Relaxed structures: P63/mmc AgCoO2(10-10) on F-43m VFeSb(110)

2 cells of AgCoO2(10-10) on 3 of VFeSb(110), with [1-210] along [001]; the film is strained by +0.6% and −0.6% in the plane and +0.2% along its normal. The learned potential PET-MAD placed the film on the substrate, for up to three pairs of terminations. DFT then relaxed up to 6 Å on each side of the interface, with the rest of the substrate held and the rest of the film rigid, and the same atoms of each slab alone.

The interface (36 Ag, 36 Co, 33 Fe, 72 O, 33 Sb and 33 V atoms), relaxed in r2SCAN+rVV10:
243
Lattice="0 5.7383 0 -12.1727 0 0 0 0 57.6" pbc="T T F"
Sb -8.116 2.68 6.999
Sb -4.058 2.68 6.999
Sb -0.001 2.68 6.999
Fe -10.144 4.205 7.426
Fe -6.086 4.205 7.426
Fe -2.029 4.205 7.426
V -8.117 5.588 7.423
V -4.059 5.588 7.423
V -0.002 5.588 7.423
V -10.144 2.849 9.124
V -6.086 2.849 9.124
V -2.029 2.849 9.124
Fe -8.117 1.352 9.204
Fe -4.059 1.352 9.204
Fe -0.002 1.352 9.204
Sb -10.146 5.712 9.336
Sb -6.088 5.712 9.336
Sb -2.03 5.712 9.336
Sb -8.117 2.826 11.224
Sb -4.059 2.826 11.224
Sb -0.002 2.826 11.224
Fe -10.146 4.268 11.338
Fe -6.089 4.268 11.338
Fe -2.031 4.268 11.338
V -8.114 5.696 11.321
V -4.057 5.696 11.321
V 0.001 5.696 11.321
Sb -10.144 0 13.301
Sb -6.086 0 13.301
Sb -2.029 0 13.301
Fe -8.115 1.435 13.301
Fe -4.058 1.435 13.301
Fe 0 1.435 13.301
V -10.144 2.869 13.301
V -6.086 2.869 13.301
V -2.029 2.869 13.301
V -8.115 0 15.329
V -4.058 0 15.329
V 0 0 15.329
Sb -8.115 2.869 15.329
Sb -4.058 2.869 15.329
Sb 0 2.869 15.329
Fe -10.144 4.304 15.329
Fe -6.086 4.304 15.329
Fe -2.029 4.304 15.329
Sb -10.144 0 17.358
Sb -6.086 0 17.358
Sb -2.029 0 17.358
Fe -8.115 1.435 17.358
Fe -4.058 1.435 17.358
Fe 0 1.435 17.358
V -10.144 2.869 17.358
V -6.086 2.869 17.358
V -2.029 2.869 17.358
V -8.115 0 19.387
V -4.058 0 19.387
V 0 0 19.387
Sb -8.115 2.869 19.387
Sb -4.058 2.869 19.387
Sb 0 2.869 19.387
Fe -10.144 4.304 19.387
Fe -6.086 4.304 19.387
Fe -2.029 4.304 19.387
Sb -10.144 0 21.416
Sb -6.086 0 21.416
Sb -2.029 0 21.416
Fe -8.115 1.435 21.416
Fe -4.058 1.435 21.416
Fe 0 1.435 21.416
V -10.144 2.869 21.416
V -6.086 2.869 21.416
V -2.029 2.869 21.416
V -8.128 0.011 23.41
Sb -12.125 2.873 23.444
Sb -8.094 2.875 23.411
Fe -6.082 4.292 23.422
V -0.038 0.007 23.468
Sb -4.05 2.851 23.464
Fe -10.102 4.324 23.451
Fe -2.003 4.306 23.473
V -4.075 5.717 23.465
Sb -10.134 0.098 25.422
Sb -6.195 5.667 25.442
Fe -4.195 1.403 25.486
Fe -0.043 1.417 25.476
Fe -8.104 1.525 25.495
V -6.177 2.821 25.531
V -1.887 2.87 25.463
V -9.984 2.985 25.46
Sb -2.125 5.724 25.547
Sb -3.988 3.1 27.199
V -0.018 0.002 27.438
Sb -11.767 2.84 27.47
Fe -1.707 4.137 27.475
Fe -9.975 4.547 27.485
V -8.201 5.68 27.561
Fe -6.127 4.363 27.654
V -4.831 0.382 27.769
Sb -8.19 2.721 27.77
O -0.722 0.773 28.944
O -5.572 1.13 29.168
Ag -2.825 1.623 29.169
O -1.125 3.874 29.294
O -5.526 3.988 29.352
Ag -3.256 4.664 29.386
Co -0.164 2.386 29.989
Co -6.486 2.569 30.026
Ag -9.51 4.311 30.042
Co -6.509 5.391 29.98
Co -0.033 5.196 30.067
Ag -9.446 1.245 30.691
O -7.403 1.123 30.834
O -7.431 3.973 30.843
O -11.474 0.997 30.922
O -11.482 3.753 30.982
O -1.304 2.421 31.64
O -1.27 5.323 31.613
O -5.515 2.541 31.66
Ag -3.407 2.597 31.66
O -5.51 5.417 31.691
Ag -3.389 5.505 31.818
Co -0.362 1.011 32.486
Co -6.47 1.095 32.478
Co -0.378 3.866 32.494
Co -6.474 3.969 32.481
Ag -9.525 2.518 33.239
Ag -9.52 5.363 33.2
O -11.622 2.457 33.332
O -7.43 2.525 33.289
O -11.613 5.32 33.317
O -7.428 5.394 33.286
O -1.356 1.049 34.12
O -5.54 1.071 34.144
O -5.541 3.936 34.141
O -1.366 3.926 34.133
Ag -3.448 1.102 34.18
Ag -3.452 3.943 34.154
Co -0.411 2.493 34.947
Co -0.411 5.362 34.947
Co -6.497 2.495 34.95
Co -6.497 5.364 34.95
Ag -9.541 1.047 35.772
O -11.636 1.065 35.77
O -7.447 1.052 35.772
O -11.636 3.934 35.77
Ag -9.541 3.916 35.772
O -7.447 3.921 35.772
O -5.55 2.503 36.602
Ag -3.455 2.479 36.599
O -1.362 2.488 36.598
Ag -3.455 5.348 36.599
O -5.55 5.372 36.602
O -1.362 5.357 36.598
Co -6.497 1.06 37.425
Co -0.411 1.059 37.422
Co -6.497 3.93 37.425
Co -0.411 3.928 37.422
O -11.636 2.5 38.245
Ag -9.541 2.481 38.246
O -7.447 2.486 38.247
O -11.636 5.369 38.245
Ag -9.541 5.351 38.246
O -7.447 5.356 38.247
Ag -3.455 1.045 39.074
O -5.55 1.068 39.077
O -1.362 1.053 39.073
O -5.55 3.937 39.077
Ag -3.455 3.914 39.074
O -1.362 3.922 39.073
Co -6.497 2.495 39.899
Co -0.411 2.493 39.896
Co -6.497 5.364 39.899
Co -0.411 5.362 39.896
Ag -9.541 1.047 40.721
O -11.636 1.065 40.72
O -7.447 1.052 40.721
O -11.636 3.934 40.72
Ag -9.541 3.916 40.721
O -7.447 3.921 40.721
Ag -3.455 2.479 41.548
O -1.362 2.488 41.548
Ag -3.455 5.348 41.548
O -1.362 5.357 41.548
O -5.55 2.503 41.551
O -5.55 5.372 41.551
Co -6.497 1.06 42.374
Co -0.411 1.059 42.371
Co -6.497 3.93 42.374
Co -0.411 3.928 42.371
O -11.636 2.5 43.194
Ag -9.541 2.481 43.195
O -7.447 2.486 43.196
O -11.636 5.369 43.194
Ag -9.541 5.351 43.195
O -7.447 5.356 43.196
Ag -3.455 1.045 44.023
O -5.55 1.068 44.026
O -1.362 1.053 44.022
O -5.55 3.937 44.026
Ag -3.455 3.914 44.023
O -1.362 3.922 44.022
Co -6.497 2.495 44.848
Co -0.411 2.493 44.845
Co -6.497 5.364 44.848
Co -0.411 5.362 44.845
O -11.644 1.058 45.669
Ag -9.541 1.053 45.681
O -7.438 1.06 45.67
O -11.644 3.927 45.669
Ag -9.541 3.922 45.681
O -7.438 3.929 45.67
O -5.538 2.495 46.489
Ag -3.454 2.488 46.521
O -1.37 2.493 46.484
O -5.538 5.364 46.489
Ag -3.454 5.357 46.521
O -1.37 5.362 46.484
Co -6.47 1.06 47.305
Co -0.442 1.058 47.302
Co -6.47 3.929 47.305
Co -0.442 3.927 47.302
O -11.667 2.493 48.09
O -7.416 2.495 48.092
O -11.667 5.362 48.09
O -7.416 5.364 48.092
Ag -9.541 2.488 48.156
Ag -9.541 5.357 48.156
O -5.552 1.058 48.994
Ag -3.454 1.055 49.03
O -1.357 1.058 48.994
O -5.552 3.928 48.994
Ag -3.454 3.924 49.03
O -1.357 3.927 48.994
Co -6.615 2.492 49.743
Co -0.292 2.492 49.742
Co -6.615 5.361 49.743
Co -0.292 5.361 49.742
O -11.612 1.056 50.533
O -7.466 1.057 50.538
O -11.612 3.925 50.533
O -7.466 3.926 50.538
Ag -9.538 1.058 50.624
Ag -9.538 3.927 50.624

The strained slab of P63/mmc AgCoO2(10-10) alone (36 Ag, 36 Co and 72 O atoms), relaxed in r2SCAN+rVV10:
144
Lattice="0 5.7383 0 -12.1727 0 0 0 0 34.56" pbc="T T F"
Ag -3.347 1.007 6.529
Ag -3.347 3.876 6.529
O -5.416 1.007 6.662
O -1.279 1.007 6.659
O -5.415 3.877 6.662
O -1.279 3.876 6.659
Co -6.279 2.442 7.448
Co -0.415 2.441 7.444
Co -6.279 5.311 7.448
Co -0.415 5.311 7.444
O -11.527 1.007 8.183
Ag -9.434 1.006 8.166
O -7.341 1.007 8.186
O -11.527 3.876 8.183
Ag -9.434 3.875 8.166
O -7.341 3.877 8.186
Ag -3.348 2.44 8.983
Ag -3.348 5.309 8.983
O -5.469 2.442 9.086
O -1.226 2.442 9.083
O -5.469 5.311 9.087
O -1.226 5.311 9.083
Co -6.416 1.008 9.873
Co -0.279 1.007 9.87
Co -6.416 3.877 9.873
Co -0.279 3.877 9.87
O -11.516 2.442 10.691
Ag -9.434 2.439 10.668
O -7.352 2.442 10.694
O -11.516 5.311 10.691
Ag -9.434 5.308 10.668
O -7.352 5.311 10.694
O -5.449 1.008 11.51
Ag -3.348 1.004 11.483
O -1.246 1.008 11.507
O -5.449 3.878 11.51
Ag -3.348 3.873 11.483
O -1.246 3.877 11.507
Co -6.391 2.444 12.333
Co -0.305 2.442 12.329
Co -6.391 5.313 12.333
Co -0.305 5.312 12.329
O -11.529 1.014 13.153
Ag -9.435 0.996 13.154
O -7.341 1.001 13.155
O -11.529 3.884 13.153
Ag -9.435 3.865 13.154
O -7.341 3.87 13.155
Ag -3.349 2.429 13.982
O -1.255 2.437 13.981
O -5.443 2.452 13.984
O -5.443 5.321 13.984
Ag -3.349 5.298 13.982
O -1.255 5.306 13.981
Co -6.391 1.01 14.807
Co -0.305 1.008 14.804
Co -6.391 3.879 14.807
Co -0.305 3.877 14.804
O -11.529 2.449 15.627
Ag -9.435 2.431 15.629
O -7.341 2.436 15.629
O -11.529 5.318 15.627
Ag -9.435 5.3 15.629
O -7.341 5.305 15.629
O -5.443 1.017 16.459
Ag -3.349 0.994 16.456
O -1.255 1.003 16.455
O -5.443 3.887 16.459
Ag -3.349 3.863 16.456
O -1.255 3.872 16.455
Co -6.391 2.444 17.282
Co -0.305 2.442 17.279
Co -6.391 5.313 17.282
Co -0.305 5.312 17.279
O -11.529 1.014 18.102
Ag -9.435 0.996 18.103
O -7.341 1.001 18.104
O -11.529 3.884 18.102
Ag -9.435 3.865 18.103
O -7.341 3.87 18.104
Ag -3.349 2.429 18.931
O -1.255 2.437 18.93
O -5.443 2.452 18.933
O -5.443 5.321 18.933
Ag -3.349 5.298 18.931
O -1.255 5.306 18.93
Co -6.391 1.01 19.756
Co -0.305 1.008 19.753
Co -6.391 3.879 19.756
Co -0.305 3.877 19.753
O -11.529 2.449 20.577
Ag -9.435 2.431 20.578
O -7.341 2.436 20.578
O -11.529 5.318 20.577
Ag -9.435 5.3 20.578
O -7.341 5.305 20.578
O -5.443 1.017 21.408
Ag -3.349 0.994 21.405
O -1.255 1.003 21.404
O -5.443 3.887 21.408
Ag -3.349 3.863 21.405
O -1.255 3.872 21.404
Co -6.391 2.444 22.231
Co -0.305 2.442 22.228
Co -6.391 5.313 22.231
Co -0.305 5.312 22.228
O -11.538 1.007 23.051
Ag -9.435 1.002 23.064
O -7.332 1.009 23.052
O -11.538 3.876 23.051
Ag -9.435 3.871 23.064
O -7.332 3.878 23.052
O -5.432 2.444 23.871
Ag -3.348 2.437 23.904
O -1.264 2.442 23.867
O -5.432 5.313 23.871
Ag -3.348 5.306 23.904
O -1.264 5.311 23.867
Co -6.363 1.009 24.687
Co -0.335 1.008 24.685
Co -6.363 3.878 24.687
Co -0.335 3.877 24.685
O -11.561 2.442 25.473
Ag -9.435 2.438 25.539
O -7.31 2.444 25.475
O -11.561 5.311 25.473
Ag -9.435 5.307 25.539
O -7.31 5.313 25.475
O -5.446 1.008 26.377
Ag -3.348 1.004 26.412
O -1.251 1.007 26.376
O -5.446 3.877 26.377
Ag -3.348 3.873 26.412
O -1.251 3.876 26.376
Co -6.509 2.441 27.126
Co -0.186 2.441 27.124
Co -6.509 5.311 27.126
Co -0.186 5.311 27.124
O -11.506 1.005 27.915
O -7.359 1.006 27.92
O -11.506 3.875 27.915
O -7.359 3.875 27.92
Ag -9.432 1.007 28.006
Ag -9.432 3.876 28.006
